Relaxed structures: P6/mmm HfB2(0001) on P-3m1 MgCl2(0001)

4 cells of HfB2(0001) on 3 of MgCl2(0001), with [2-1-10] along [1-100]; the film is strained by −0.1% and −0.1% in the plane and +0.3% along its normal. The learned potential PET-MAD placed the film on the substrate, for up to three pairs of terminations. DFT then relaxed up to 6 Å on each side of the interface, with the rest of the substrate held and the rest of the film rigid, and the same atoms of each slab alone.

The interface (32 B, 24 Cl, 16 Hf and 12 Mg atoms), relaxed in r2SCAN+rVV10:
84
Lattice="0 6.261 0 -5.4222 -3.1305 0 0 0 50.4" pbc="T T F"
Cl -1.811 1.04 7.479
Cl -3.618 4.17 7.479
Cl -0.004 4.17 7.479
Mg -3.621 -0.005 8.857
Mg -1.814 3.126 8.857
Mg -0.006 6.256 8.857
Cl -3.62 2.082 10.222
Cl -0.005 2.082 10.222
Cl -1.812 5.213 10.222
Cl -3.615 -2.087 13.315
Cl -1.807 1.044 13.315
Cl 0 4.174 13.315
Mg -3.615 0 14.681
Mg 0 0 14.681
Mg -1.807 3.131 14.681
Cl -1.807 -1.043 16.047
Cl -3.615 2.087 16.047
Cl 0 2.087 16.047
Cl -3.615 -2.087 19.16
Cl -1.807 1.044 19.16
Cl 0 4.174 19.16
Mg -3.615 0 20.526
Mg 0 0 20.526
Mg -1.807 3.131 20.526
Cl -1.807 -1.043 21.892
Cl -3.615 2.087 21.892
Cl 0 2.087 21.892
Cl -3.624 -2.083 24.786
Cl -1.82 1.042 24.788
Cl -0.015 4.178 24.789
Mg -3.626 0 26.149
Mg -0.012 0.002 26.147
Mg -1.82 3.133 26.148
Cl -1.819 -1.042 27.518
Cl -3.626 2.089 27.505
Cl -0.013 2.088 27.505
Hf -4.672 -2.68 31.264
Hf -1.961 -1.115 31.251
Hf -4.673 0.45 31.262
Hf -1.962 2.015 31.263
B -3.768 -1.116 32.94
B -1.059 0.448 32.94
B -2.864 0.45 32.94
B -3.769 2.015 32.942
B -0.154 2.017 32.942
B -2.864 3.583 32.94
B -1.059 3.581 32.94
B -0.155 5.147 32.94
Hf -4.672 -2.68 34.687
Hf -1.961 -1.115 34.687
Hf -4.673 0.45 34.687
Hf -1.962 2.016 34.687
B -3.769 -1.115 36.417
B -2.865 0.45 36.417
B -1.058 0.45 36.417
B -3.769 2.016 36.417
B -0.154 2.016 36.417
B -2.865 3.581 36.417
B -1.058 3.581 36.417
B -0.154 5.146 36.417
Hf -4.672 -2.68 38.16
Hf -1.961 -1.115 38.16
Hf -4.672 0.45 38.16
Hf -1.961 2.016 38.16
B -3.768 -1.116 39.881
B -2.865 0.448 39.88
B -1.057 0.449 39.881
B -3.768 2.014 39.881
B -0.153 2.014 39.88
B -2.865 3.579 39.88
B -1.057 3.579 39.881
B -0.153 5.144 39.88
Hf -4.673 -2.682 41.628
Hf -1.962 -1.117 41.628
Hf -4.673 0.448 41.628
Hf -1.962 2.014 41.628
B -3.767 -1.119 43.233
B -2.863 0.449 43.234
B -1.056 0.446 43.233
B -3.767 2.012 43.233
B -0.152 2.014 43.234
B -2.863 3.579 43.234
B -1.056 3.577 43.233
B -0.152 5.145 43.234

The strained slab of P6/mmm HfB2(0001) alone (32 B and 16 Hf atoms), relaxed in r2SCAN+rVV10:
48
Lattice="0 6.261 0 -5.4222 -3.1305 0 0 0 25.6" pbc="T T F"
Hf -4.665 -2.675 6.812
Hf -1.954 -1.11 6.812
Hf -4.665 0.456 6.812
Hf -1.954 2.021 6.812
B -3.762 -1.111 8.491
B -2.857 0.456 8.491
B -1.051 0.455 8.491
B -3.762 2.02 8.491
B -0.146 2.022 8.491
B -2.857 3.587 8.491
B -1.051 3.585 8.491
B -0.146 5.152 8.491
Hf -4.665 -2.675 10.235
Hf -1.954 -1.11 10.235
Hf -4.665 0.456 10.235
Hf -1.954 2.021 10.235
B -3.761 -1.11 11.968
B -2.858 0.456 11.968
B -1.05 0.456 11.968
B -3.761 2.021 11.968
B -0.147 2.021 11.968
B -2.858 3.586 11.968
B -1.05 3.586 11.968
B -0.147 5.151 11.968
Hf -4.665 -2.675 13.711
Hf -1.954 -1.11 13.711
Hf -4.665 0.456 13.711
Hf -1.954 2.021 13.711
B -3.761 -1.111 15.432
B -2.857 0.454 15.432
B -1.05 0.454 15.432
B -3.761 2.019 15.432
B -0.146 2.019 15.432
B -2.857 3.584 15.432
B -1.05 3.584 15.432
B -0.146 5.149 15.432
Hf -4.666 -2.677 17.18
Hf -1.955 -1.112 17.18
Hf -4.666 0.454 17.18
Hf -1.955 2.019 17.18
B -3.76 -1.114 18.785
B -2.856 0.454 18.785
B -1.049 0.452 18.785
B -3.76 2.017 18.785
B -0.145 2.019 18.785
B -2.856 3.585 18.785
B -1.049 3.582 18.785
B -0.145 5.15 18.785

The interface (32 B, 24 Cl, 16 Hf and 12 Mg atoms), relaxed in r2SCAN+rVV10:
84
Lattice="0 6.261 0 -5.4222 -3.1305 0 0 0 50.4" pbc="T T F"
Cl -1.811 1.04 7.441
Cl -3.618 4.17 7.441
Cl -0.004 4.17 7.441
Mg -3.621 -0.005 8.819
Mg -1.814 3.126 8.819
Mg -0.006 6.256 8.819
Cl -3.62 2.082 10.184
Cl -0.005 2.082 10.184
Cl -1.812 5.213 10.184
Cl -3.615 -2.087 13.277
Cl -1.807 1.044 13.277
Cl 0 4.174 13.277
Mg -3.615 0 14.643
Mg 0 0 14.643
Mg -1.807 3.131 14.643
Cl -1.807 -1.043 16.009
Cl -3.615 2.087 16.009
Cl 0 2.087 16.009
Cl -3.615 -2.087 19.122
Cl -1.807 1.044 19.122
Cl 0 4.174 19.122
Mg -3.615 0 20.488
Mg 0 0 20.488
Mg -1.807 3.131 20.488
Cl -1.807 -1.043 21.854
Cl -3.615 2.087 21.854
Cl 0 2.087 21.854
Cl -5.41 1.041 24.936
Cl -1.797 1.043 24.935
Cl -3.604 4.173 24.937
Mg -3.601 -0.002 26.307
Mg -5.414 3.128 26.305
Mg -1.796 3.132 26.306
Cl -5.411 -1.046 27.673
Cl -3.604 2.087 27.673
Cl -1.794 5.217 27.677
B -5.244 -0.961 30.974
B -3.437 -0.969 30.971
B -2.532 0.597 30.971
B -0.735 0.589 30.97
B -5.253 2.167 30.971
B -3.442 2.16 30.974
B -2.531 3.738 30.97
B -0.734 3.732 30.971
Hf -4.344 0.6 32.585
Hf -1.632 2.164 32.584
Hf -4.344 3.729 32.583
Hf -1.634 5.294 32.599
B -5.247 -0.965 34.359
B -3.441 -0.967 34.361
B -2.536 0.6 34.361
B -0.729 0.599 34.36
B -5.247 2.165 34.361
B -3.441 2.164 34.359
B -2.536 3.73 34.36
B -0.729 3.729 34.361
Hf -4.344 0.599 36.098
Hf -1.633 2.164 36.098
Hf -4.344 3.73 36.098
Hf -1.633 5.295 36.098
B -5.248 -0.966 37.841
B -3.44 -0.966 37.841
B -2.536 0.599 37.841
B -0.729 0.599 37.841
B -5.248 2.164 37.841
B -3.44 2.164 37.841
B -2.536 3.73 37.841
B -0.729 3.73 37.841
Hf -4.346 0.599 39.577
Hf -1.635 2.164 39.577
Hf -4.346 3.729 39.577
Hf -1.635 5.295 39.577
B -5.25 -0.968 41.283
B -3.443 -0.968 41.283
B -2.539 0.597 41.283
B -0.732 0.598 41.283
B -5.25 2.162 41.283
B -3.443 2.163 41.283
B -2.539 3.728 41.283
B -0.732 3.728 41.283
Hf -4.344 0.6 42.994
Hf -1.633 2.165 42.994
Hf -4.344 3.73 42.994
Hf -1.633 5.295 42.994

The strained slab of P6/mmm HfB2(0001) alone (32 B and 16 Hf atoms), relaxed in r2SCAN+rVV10:
48
Lattice="0 6.261 0 -5.4222 -3.1305 0 0 0 25.6" pbc="T T F"
B -5.246 -0.96 6.758
B -3.443 -0.968 6.758
B -2.535 0.605 6.758
B -0.732 0.597 6.758
B -5.246 2.17 6.758
B -3.443 2.163 6.758
B -2.535 3.735 6.758
B -0.732 3.728 6.758
Hf -4.345 0.601 8.376
Hf -1.633 2.166 8.376
Hf -4.345 3.732 8.376
Hf -1.633 5.297 8.376
B -5.248 -0.963 10.147
B -3.441 -0.965 10.147
B -2.537 0.602 10.147
B -0.73 0.6 10.147
B -5.248 2.167 10.147
B -3.441 2.166 10.147
B -2.537 3.732 10.147
B -0.73 3.731 10.147
Hf -4.345 0.601 11.889
Hf -1.633 2.167 11.889
Hf -4.345 3.732 11.889
Hf -1.633 5.297 11.889
B -5.248 -0.964 13.632
B -3.441 -0.964 13.632
B -2.537 0.601 13.632
B -0.73 0.601 13.632
B -5.248 2.167 13.632
B -3.441 2.167 13.632
B -2.537 3.732 13.632
B -0.73 3.732 13.632
Hf -4.346 0.601 15.368
Hf -1.635 2.166 15.368
Hf -4.346 3.732 15.368
Hf -1.635 5.297 15.368
B -5.251 -0.966 17.074
B -3.443 -0.965 17.075
B -2.54 0.599 17.074
B -0.732 0.6 17.075
B -5.251 2.165 17.074
B -3.443 2.165 17.075
B -2.54 3.73 17.074
B -0.732 3.73 17.075
Hf -4.345 0.602 18.785
Hf -1.634 2.167 18.785
Hf -4.345 3.732 18.785
Hf -1.634 5.298 18.785
